Relaxed structures: I41/amd Mo2N(101) on Cm ScAl3N4(010) [wurtzite (11-20)]

6 cells of Mo2N(101) on 2 of ScAl3N4(010), with [11-1] along [101]; the film is strained by +2.6% and −3.9% in the plane and −0.1% along its normal. The learned potential PET-MAD placed the film on the substrate, for up to three pairs of terminations. DFT then relaxed up to 6 Å on each side of the interface, with the rest of the substrate held and the rest of the film rigid, and the same atoms of each slab alone.

The strained slab of I41/amd Mo2N(101) alone (96 Mo and 48 N atoms), relaxed in r2SCAN+rVV10:
144
Lattice="0.0003 10.1111 0 -11.1839 0 0 0 0 28" pbc="T T F"
Mo -2.726 0.038 7.017
Mo -10.18 1.719 7.019
Mo -6.453 3.407 7.018
Mo -2.725 5.091 7.018
Mo -10.181 6.777 7.018
Mo -6.453 8.463 7.018
Mo -5 0.102 8.039
Mo -1.273 1.787 8.039
Mo -8.728 3.472 8.038
Mo -5 5.157 8.039
Mo -1.273 6.843 8.038
Mo -8.728 8.527 8.039
N -9.541 0.263 8.104
N -5.814 1.949 8.099
N -2.084 3.635 8.1
N -9.541 5.319 8.101
N -5.814 7.004 8.098
N -2.084 8.69 8.097
Mo -7.533 0.771 8.753
Mo -3.805 2.456 8.752
Mo -0.077 4.141 8.754
Mo -7.533 5.827 8.753
Mo -3.805 7.511 8.752
Mo -0.077 9.197 8.753
N -0.811 0.759 9.726
N -8.266 2.445 9.726
N -4.538 4.13 9.725
N -0.81 5.815 9.725
N -8.266 7.5 9.726
N -4.538 9.185 9.725
Mo -10.088 1.509 9.776
Mo -6.358 3.19 9.777
Mo -2.631 4.876 9.776
Mo -10.087 6.562 9.776
Mo -6.358 8.246 9.776
Mo -2.63 9.929 9.777
Mo -5.304 0.829 10.699
Mo -1.577 2.514 10.7
Mo -9.033 4.199 10.7
Mo -5.305 5.885 10.699
Mo -1.576 7.569 10.7
Mo -9.032 9.255 10.699
Mo -7.826 1.456 11.583
Mo -4.097 3.141 11.582
Mo -0.369 4.826 11.583
Mo -7.826 6.512 11.583
Mo -4.097 8.196 11.583
Mo -0.369 9.882 11.583
Mo -2.915 0.468 12.496
N -1.162 1.558 12.501
Mo -10.37 2.153 12.496
N -8.618 3.244 12.501
Mo -6.642 3.838 12.496
N -4.889 4.929 12.501
Mo -2.914 5.523 12.496
N -1.161 6.614 12.501
Mo -10.37 7.208 12.496
N -8.617 8.299 12.501
Mo -6.642 8.893 12.496
N -4.889 9.984 12.501
N -7.392 0.486 13.451
Mo -5.64 1.573 13.46
N -3.664 2.171 13.451
Mo -1.912 3.258 13.46
N -11.12 3.856 13.451
Mo -9.368 4.943 13.46
N -7.392 5.541 13.451
Mo -5.64 6.629 13.46
N -3.664 7.227 13.451
Mo -1.911 8.314 13.46
N -11.12 8.912 13.451
Mo -9.367 9.999 13.46
Mo -0.707 0.534 14.339
Mo -8.163 2.22 14.339
Mo -4.434 3.905 14.339
Mo -0.707 5.59 14.339
Mo -8.162 7.275 14.339
Mo -4.434 8.96 14.339
Mo -3.287 1.301 15.359
Mo -10.742 2.986 15.359
Mo -7.015 4.671 15.359
Mo -3.286 6.356 15.359
Mo -10.742 8.042 15.359
Mo -7.014 9.727 15.359
Mo -9.534 0.263 16.241
Mo -5.806 1.948 16.241
Mo -2.078 3.633 16.241
Mo -9.534 5.318 16.241
Mo -5.806 7.004 16.241
Mo -2.078 8.689 16.241
N -7.782 1.349 16.282
N -4.054 3.034 16.282
N -0.326 4.719 16.282
N -7.782 6.404 16.282
N -4.054 8.089 16.282
N -0.326 9.775 16.282
N -2.844 0.32 17.165
Mo -1.083 1.396 17.235
N -10.3 2.005 17.165
Mo -8.539 3.081 17.235
N -6.572 3.69 17.165
Mo -4.811 4.766 17.235
N -2.844 5.375 17.165
Mo -1.083 6.452 17.235
N -10.3 7.061 17.165
Mo -8.539 8.137 17.235
N -6.572 8.746 17.165
Mo -4.811 9.822 17.235
Mo -7.339 0.367 18.155
Mo -3.611 2.052 18.155
Mo -11.067 3.737 18.155
Mo -7.339 5.422 18.155
Mo -3.611 7.108 18.155
Mo -11.067 8.793 18.155
Mo -9.904 1.091 19.07
Mo -6.176 2.776 19.07
Mo -2.448 4.462 19.07
Mo -9.904 6.147 19.07
Mo -6.176 7.832 19.07
Mo -2.448 9.517 19.07
Mo -5.071 0.29 19.913
Mo -1.343 1.976 19.913
Mo -8.799 3.661 19.913
Mo -5.071 5.346 19.913
Mo -1.343 7.031 19.913
Mo -8.799 8.716 19.913
N -3.158 1.028 20.075
N -10.614 2.713 20.075
N -6.886 4.398 20.075
N -3.158 6.083 20.075
N -10.614 7.768 20.075
N -6.886 9.454 20.075
Mo -7.67 1.073 20.684
Mo -3.942 2.758 20.684
Mo -0.213 4.444 20.684
Mo -7.669 6.129 20.684
Mo -3.941 7.814 20.684
Mo -0.213 9.499 20.684
N -9.54 0.241 20.949
N -5.812 1.926 20.949
N -2.084 3.612 20.949
N -9.54 5.297 20.949
N -5.812 6.982 20.949
N -2.084 8.667 20.949

The interface (72 Al, 96 Mo, 144 N and 24 Sc atoms), relaxed in r2SCAN+rVV10:
336
Lattice="0.0003 10.1111 0 -11.1839 0 0 0 0 48" pbc="T T F"
Sc -8.468 4.989 7.281
Sc -2.876 4.989 7.281
N -6.631 9.406 7.362
N -1.039 9.406 7.362
N -8.326 1.934 7.648
N -2.735 1.934 7.648
N -6.542 4.471 7.565
N -0.95 4.471 7.565
N -8.405 6.927 7.642
N -2.813 6.927 7.642
Al -8.17 0.13 7.732
Al -2.578 0.13 7.732
Al -6.777 7.66 7.766
Al -1.185 7.66 7.766
Al -6.7 2.709 7.859
Al -1.108 2.709 7.859
N -9.457 4.414 8.976
N -3.865 4.414 8.976
Sc -11.158 10.06 8.957
Sc -5.566 10.06 8.957
Al -9.355 2.548 9.102
Al -3.763 2.548 9.102
Al -5.61 5.096 9.055
Al -0.018 5.096 9.055
N -11.182 7.06 9.11
N -5.59 7.06 9.11
Al -9.315 7.601 9.098
Al -3.723 7.601 9.098
N -9.179 9.515 9.096
N -3.587 9.515 9.096
N -11.178 2.033 9.153
N -5.586 2.033 9.153
Sc -8.412 5.04 10.634
Sc -2.819 5.04 10.634
N -6.603 9.48 10.634
N -1.011 9.48 10.634
Al -8.343 0.035 10.702
Al -2.751 0.035 10.702
N -8.364 2.008 10.707
N -2.772 2.008 10.707
Al -6.498 2.615 10.743
Al -0.906 2.615 10.743
N -6.408 4.523 10.699
N -0.816 4.523 10.699
N -8.4 7.117 10.722
N -2.808 7.117 10.722
Al -6.548 7.603 10.727
Al -0.956 7.603 10.727
N -11.182 2.079 12.288
N -5.59 2.079 12.288
Al -9.321 2.544 12.288
Al -3.729 2.544 12.288
N -9.426 4.414 12.288
N -3.834 4.414 12.288
Al -11.147 5.108 12.288
Al -5.555 5.108 12.288
N -11.145 7.068 12.288
N -5.553 7.068 12.288
Al -9.277 7.681 12.288
Al -3.685 7.681 12.288
N -9.186 9.583 12.288
N -3.594 9.583 12.288
Sc -11.182 10.11 12.288
Sc -5.59 10.11 12.288
Al -8.351 0.052 13.889
Al -2.759 0.052 13.889
N -8.349 2.012 13.889
N -2.757 2.012 13.889
Al -6.482 2.625 13.889
Al -0.89 2.625 13.889
N -6.39 4.527 13.889
N -0.798 4.527 13.889
Sc -8.386 5.054 13.889
Sc -2.795 5.054 13.889
N -8.385 7.134 13.889
N -2.793 7.134 13.889
Al -6.525 7.6 13.889
Al -0.933 7.6 13.889
N -6.63 9.47 13.889
N -1.038 9.47 13.889
N -11.182 2.079 15.489
N -5.59 2.079 15.489
Al -9.321 2.544 15.489
Al -3.729 2.544 15.489
N -9.426 4.414 15.489
N -3.834 4.414 15.489
Al -11.147 5.108 15.489
Al -5.555 5.108 15.489
N -11.145 7.068 15.489
N -5.553 7.068 15.489
Al -9.277 7.681 15.489
Al -3.685 7.681 15.489
N -9.186 9.583 15.489
N -3.594 9.583 15.489
Sc -11.182 10.11 15.489
Sc -5.59 10.11 15.489
Al -8.351 0.052 17.09
Al -2.759 0.052 17.09
N -8.349 2.012 17.09
N -2.757 2.012 17.09
Al -6.482 2.625 17.09
Al -0.89 2.625 17.09
N -6.39 4.527 17.09
N -0.798 4.527 17.09
Sc -8.386 5.054 17.09
Sc -2.795 5.054 17.09
N -8.385 7.134 17.09
N -2.793 7.134 17.09
Al -6.525 7.6 17.09
Al -0.933 7.6 17.09
N -6.63 9.47 17.09
N -1.038 9.47 17.09
N -11.182 2.079 18.691
N -5.59 2.079 18.691
Al -9.321 2.544 18.691
Al -3.729 2.544 18.691
N -9.426 4.414 18.691
N -3.834 4.414 18.691
Al -11.147 5.108 18.691
Al -5.555 5.108 18.691
N -11.145 7.068 18.691
N -5.553 7.068 18.691
Al -9.277 7.681 18.691
Al -3.685 7.681 18.691
N -9.186 9.583 18.691
N -3.594 9.583 18.691
Sc -11.182 10.11 18.691
Sc -5.59 10.11 18.691
Al -8.353 0.051 20.283
Al -2.772 0.051 20.312
N -8.347 2.016 20.278
N -2.769 2.022 20.294
Al -6.479 2.622 20.278
Al -0.898 2.618 20.27
N -6.373 4.529 20.305
N -0.828 4.519 20.278
Sc -8.382 5.036 20.303
Sc -2.817 5.033 20.348
N -8.379 7.109 20.265
N -2.794 7.114 20.271
Al -6.529 7.603 20.283
Al -0.94 7.603 20.26
N -6.622 9.48 20.308
N -1.039 9.481 20.307
N -11.181 2.066 21.843
N -5.582 2.072 21.846
N -11.149 7.035 21.821
Al -3.712 7.66 21.84
N -9.223 9.55 21.847
Al -9.324 2.531 21.872
Al -3.746 2.551 21.878
N -9.44 4.408 21.91
Al -11.175 5.082 21.877
Al -5.542 5.116 21.914
N -5.555 7.068 21.866
Al -9.279 7.647 21.855
N -3.627 9.564 21.917
Sc -5.611 10.106 21.949
Sc -0.035 10.102 21.945
N -3.792 4.43 22.049
Al -0.968 7.566 23.344
N -8.334 1.944 23.433
N -2.725 1.977 23.432
Al -6.477 2.613 23.444
Al -0.887 2.581 23.43
N -8.346 7.074 23.415
N -2.784 7.058 23.401
Al -8.353 10.109 23.424
N -6.382 4.503 23.48
N -0.885 4.493 23.502
Sc -8.358 5.004 23.519
Al -6.508 7.602 23.499
N -1.168 9.411 23.493
Al -2.862 0.02 23.573
N -6.622 9.47 23.569
Sc -2.891 5.027 23.77
N -11.114 7.052 24.835
N -0.034 1.816 24.9
N -5.428 2.074 24.873
Al -3.654 2.49 24.922
Al -11.041 5.117 24.95
N -5.441 6.955 24.939
Al -3.687 7.7 24.87
N -9.21 9.433 24.94
Al -9.367 2.343 25.042
N -9.448 4.213 25.015
Al -9.216 7.537 25.045
Al -5.751 5.115 25.153
Sc -0.025 9.686 25.153
Sc -5.915 0.157 25.332
N -3.894 9.542 25.29
N -4.032 4.376 25.594
N -6.837 4.093 26.508
Mo -1.084 6.935 26.64
N -3.104 7.104 26.639
Mo -1.04 1.815 26.676
N -3.082 2.02 26.688
Mo -8.768 4.896 26.827
N -6.987 8.89 26.758
Mo -5.125 2.932 26.865
N -10.815 5.45 26.868
Mo -5.136 7.969 26.899
Mo -8.672 10.091 26.85
N -10.721 0.396 27.023
Mo -3.747 5.315 27.544
Mo -3.832 0.274 27.563
Mo -7.663 2.322 27.591
Mo -7.835 7.191 27.646
Mo -0.308 3.806 27.82
Mo -0.308 8.818 27.887
Mo -6.358 9.985 28.428
Mo -6.438 4.81 28.482
Mo -2.804 3.107 28.564
Mo -10.286 6.509 28.598
Mo -2.822 8.146 28.583
Mo -10.249 1.474 28.651
Mo -5.334 2.349 29.449
Mo -9.024 4.164 29.393
N -3.542 1.332 29.478
N -7.275 3.104 29.489
Mo -1.621 5.794 29.502
N -3.565 6.399 29.494
Mo -5.353 7.465 29.468
N -7.205 8.289 29.451
Mo -9.015 9.169 29.513
Mo -1.596 0.754 29.569
N -10.977 4.779 29.619
N -10.975 9.854 29.636
N -6.075 5.741 30.43
N -6.103 0.646 30.452
N -9.768 2.472 30.481
N -2.357 4.046 30.458
Mo -4.297 4.72 30.48
Mo -7.974 6.542 30.485
N -9.815 7.458 30.496
N -2.369 9.098 30.458
Mo -4.298 9.778 30.502
Mo -7.996 1.408 30.557
Mo -0.571 3.056 30.578
Mo -0.567 8.127 30.596
Mo -10.555 0.698 31.401
Mo -3.119 2.298 31.396
Mo -6.84 4.036 31.373
Mo -10.576 5.715 31.41
Mo -3.129 7.351 31.38
Mo -6.87 9.035 31.427
Mo -5.685 1.61 32.361
Mo -9.413 3.295 32.361
Mo -1.957 4.98 32.361
Mo -5.685 6.665 32.361
Mo -9.412 8.351 32.361
Mo -1.956 10.036 32.361
Mo -8.204 0.963 33.242
N -10.18 1.557 33.248
Mo -0.748 2.648 33.242
N -2.724 3.242 33.248
Mo -4.476 4.333 33.242
N -6.451 4.927 33.248
Mo -8.204 6.018 33.242
N -10.179 6.613 33.248
Mo -0.748 7.703 33.242
N -2.723 8.298 33.248
Mo -4.476 9.389 33.242
N -6.451 9.983 33.248
N -1.498 0.944 34.197
Mo -3.474 1.542 34.206
N -5.226 2.63 34.197
Mo -7.202 3.228 34.206
N -8.954 4.315 34.197
Mo -10.93 4.913 34.206
N -1.498 6 34.197
Mo -3.474 6.598 34.206
N -5.226 7.685 34.197
Mo -7.201 8.283 34.206
N -8.954 9.37 34.197
Mo -10.929 9.968 34.206
Mo -5.997 0.896 35.086
Mo -9.724 2.581 35.086
Mo -2.268 4.266 35.086
Mo -5.996 5.951 35.086
Mo -9.724 7.636 35.086
Mo -2.268 9.322 35.086
Mo -1.186 1.658 36.115
Mo -4.914 3.343 36.115
Mo -8.642 5.029 36.115
Mo -1.186 6.714 36.115
Mo -4.914 8.399 36.115
Mo -8.642 10.084 36.115
Mo -3.725 0.975 36.9
Mo -7.453 2.66 36.9
Mo -11.181 4.345 36.9
Mo -3.725 6.03 36.9
Mo -7.453 7.716 36.9
Mo -11.18 9.401 36.9
N -5.685 1.605 37.027
N -9.413 3.29 37.027
N -1.957 4.975 37.027
N -5.685 6.66 37.027
N -9.413 8.346 37.027
N -1.957 10.031 37.027
N -8.192 0.976 37.932
N -0.736 2.662 37.932
N -4.464 4.347 37.932
N -8.192 6.032 37.932
N -0.736 7.717 37.932
N -4.464 9.402 37.932
Mo -10.148 1.612 38.062
Mo -2.692 3.297 38.062
Mo -6.42 4.982 38.062
Mo -10.147 6.668 38.062
Mo -2.691 8.353 38.062
Mo -6.419 10.038 38.062
Mo -1.525 0.89 38.879
Mo -5.253 2.575 38.879
Mo -8.981 4.26 38.879
Mo -1.525 5.945 38.879
Mo -5.253 7.63 38.879
Mo -8.981 9.316 38.879
Mo -4.056 0.228 39.735
Mo -7.783 1.913 39.735
Mo -0.327 3.599 39.735
Mo -4.055 5.284 39.735
Mo -7.783 6.969 39.735
Mo -0.327 8.654 39.735
Mo -10.488 0.853 40.531
Mo -3.032 2.538 40.531
Mo -6.76 4.223 40.531
Mo -10.488 5.908 40.531
Mo -3.032 7.593 40.531
Mo -6.76 9.279 40.531
N -8.492 0.303 40.731
N -1.036 1.988 40.731
N -4.764 3.673 40.731
N -8.492 5.359 40.731
N -1.036 7.044 40.731
N -4.764 8.729 40.731

The strained slab of I41/amd Mo2N(101) alone (96 Mo and 48 N atoms), relaxed in r2SCAN+rVV10:
144
Lattice="0.0003 10.1111 0 -11.1839 0 0 0 0 28" pbc="T T F"
N -10.681 0.395 6.952
N -3.225 2.08 6.952
N -6.953 3.765 6.952
N -10.681 5.45 6.952
N -3.225 7.136 6.952
N -6.953 8.821 6.952
Mo -1.291 1.393 7.169
Mo -5.019 3.078 7.169
Mo -8.747 4.763 7.169
Mo -1.291 6.449 7.169
Mo -5.019 8.134 7.169
Mo -8.747 9.819 7.169
Mo -3.946 0.47 8.01
Mo -7.674 2.155 8.01
Mo -0.218 3.84 8.01
Mo -3.946 5.525 8.01
Mo -7.674 7.21 8.01
Mo -0.218 8.896 8.01
Mo -10.209 1.463 8.773
Mo -2.753 3.148 8.773
Mo -6.481 4.834 8.773
Mo -10.209 6.519 8.773
Mo -2.753 8.204 8.773
Mo -6.481 9.889 8.773
Mo -1.593 0.732 9.556
Mo -5.321 2.417 9.556
Mo -9.048 4.102 9.556
Mo -1.592 5.787 9.556
Mo -5.32 7.472 9.556
Mo -9.048 9.157 9.556
N -3.534 1.399 9.797
N -7.262 3.085 9.797
N -10.99 4.77 9.797
N -3.534 6.455 9.797
N -7.262 8.14 9.797
N -10.99 9.825 9.797
N -6.057 0.741 10.683
N -9.785 2.426 10.683
N -2.329 4.112 10.683
N -6.057 5.797 10.683
N -9.785 7.482 10.683
N -2.329 9.167 10.683
Mo -8.019 1.366 10.831
Mo -0.563 3.051 10.831
Mo -4.291 4.737 10.831
Mo -8.019 6.422 10.831
Mo -0.563 8.107 10.831
Mo -4.291 9.792 10.831
Mo -10.56 0.682 11.625
Mo -3.104 2.367 11.625
Mo -6.832 4.052 11.625
Mo -10.56 5.737 11.625
Mo -3.104 7.423 11.625
Mo -6.832 9.108 11.625
Mo -5.733 1.483 12.635
Mo -9.461 3.168 12.635
Mo -2.005 4.854 12.635
Mo -5.733 6.539 12.635
Mo -9.461 8.224 12.635
Mo -2.005 9.909 12.635
Mo -8.253 0.836 13.517
N -10.228 1.431 13.522
Mo -0.797 2.521 13.517
N -2.772 3.116 13.522
Mo -4.525 4.207 13.517
N -6.5 4.801 13.522
Mo -8.253 5.892 13.517
N -10.228 6.486 13.522
Mo -0.797 7.577 13.517
N -2.772 8.171 13.522
Mo -4.525 9.262 13.517
N -6.5 9.857 13.522
N -1.547 0.818 14.472
Mo -3.522 1.416 14.481
N -5.275 2.503 14.472
Mo -7.25 3.101 14.481
N -9.003 4.188 14.472
Mo -10.978 4.786 14.481
N -1.547 5.874 14.472
Mo -3.522 6.471 14.481
N -5.275 7.559 14.472
Mo -7.25 8.157 14.481
N -9.003 9.244 14.472
Mo -10.978 9.842 14.481
Mo -6.045 0.769 15.36
Mo -9.773 2.454 15.36
Mo -2.317 4.139 15.36
Mo -6.045 5.825 15.36
Mo -9.773 7.51 15.36
Mo -2.317 9.195 15.36
Mo -1.235 1.532 16.39
Mo -4.963 3.217 16.39
Mo -8.69 4.902 16.39
Mo -1.234 6.587 16.39
Mo -4.962 8.273 16.39
Mo -8.69 9.958 16.39
Mo -3.773 0.849 17.175
Mo -7.501 2.534 17.175
Mo -0.045 4.219 17.175
Mo -3.773 5.904 17.175
Mo -7.501 7.589 17.175
Mo -0.045 9.274 17.175
N -5.734 1.478 17.302
N -9.462 3.163 17.302
N -2.006 4.849 17.302
N -5.734 6.534 17.302
N -9.462 8.219 17.302
N -2.006 9.904 17.302
N -8.241 0.85 18.207
N -0.785 2.535 18.207
N -4.513 4.22 18.207
N -8.241 5.906 18.207
N -0.785 7.591 18.207
N -4.513 9.276 18.207
Mo -10.196 1.486 18.337
Mo -2.74 3.171 18.337
Mo -6.468 4.856 18.337
Mo -10.196 6.541 18.337
Mo -2.74 8.226 18.337
Mo -6.468 9.911 18.337
Mo -1.574 0.763 19.153
Mo -5.302 2.448 19.153
Mo -9.03 4.133 19.153
Mo -1.574 5.819 19.153
Mo -5.301 7.504 19.153
Mo -9.029 9.189 19.153
Mo -4.104 0.102 20.01
Mo -7.832 1.787 20.01
Mo -0.376 3.472 20.01
Mo -4.104 5.157 20.01
Mo -7.832 6.843 20.01
Mo -0.376 8.528 20.01
Mo -10.537 0.726 20.806
Mo -3.081 2.411 20.806
Mo -6.809 4.096 20.806
Mo -10.537 5.782 20.806
Mo -3.081 7.467 20.806
Mo -6.809 9.152 20.806
N -8.541 0.176 21.005
N -1.085 1.862 21.005
N -4.813 3.547 21.005
N -8.541 5.232 21.005
N -1.085 6.917 21.005
N -4.813 8.602 21.005
